Relaxed crystal structures

Cu2S (P63/mmc), relaxed in HSE06+D3:
{"group": "P6_3/mmc", "cell": {"a": 3.754, "c": 6.985}, "sites": [["S", "2c", "1/3", "2/3", 0.25], ["Cu", "4f", "1/3", "2/3", 0.5823]]}

Rb2S (P63/mmc), relaxed in HSE06+D3:
{"group": "P6_3/mmc", "cell": {"a": 5.007, "c": 9.963}, "sites": [["S", "2c", "1/3", "2/3", 0.25], ["Rb", "4f", "1/3", "2/3", 0.5926]]}

Tl2S (P63/mmc), relaxed in HSE06+D3:
{"group": "P6_3/mmc", "cell": {"a": 3.902, "c": 13.277}, "sites": [["S", "2c", "1/3", "2/3", 0.25], ["Tl", "4f", "1/3", "2/3", 0.6152]]}

Na2Te (P63/mmc), relaxed in HSE06+D3:
{"group": "P6_3/mmc", "cell": {"a": 4.8, "c": 8.94}, "sites": [["Te", "2c", "1/3", "2/3", 0.25], ["Na", "4f", "1/3", "2/3", 0.5921]]}
